Relaxed structures: WSi2N4 on MoS2

In the stack, the two sheets are strained by up to about 3% to share a cell.

The stack (Mo3N16S6Si8W4), relaxed in r2SCAN+rVV10:
37
Lattice="5.6459 0 0 -2.823 4.8895 0 0 0 27.3661" pbc="T T F"
S 1.881 0.001 7.026
S 4.704 1.629 7.026
S 1.884 3.259 7.026
Mo 0 0 8.557
Mo 2.823 1.63 8.557
Mo 0 3.26 8.552
S -0.939 1.635 10.082
S 1.879 3.26 10.085
S -0.94 4.884 10.084
N 0.31 3.429 13.348
N 1.722 0.988 13.354
N 4.544 0.982 13.359
N 3.135 3.429 13.351
Si 0.309 1.801 13.875
Si 3.134 1.801 13.875
Si -1.1 4.246 13.872
Si 1.722 4.241 13.874
N 0.309 1.8 15.603
N 3.132 1.8 15.604
N -1.102 4.245 15.601
N 1.721 4.242 15.603
W 0.309 0.17 16.881
W 3.132 0.17 16.881
W -1.102 2.615 16.882
W 1.72 2.614 16.882
N 0.309 1.799 18.16
N 3.132 1.8 18.16
N -1.102 4.245 18.16
N 1.721 4.245 18.16
Si 0.311 1.8 19.89
Si 3.134 1.801 19.89
Si -1.101 4.245 19.889
Si 1.722 4.245 19.889
N 1.722 0.985 20.412
N 4.545 0.985 20.413
N 0.311 3.43 20.411
N 3.134 3.43 20.412
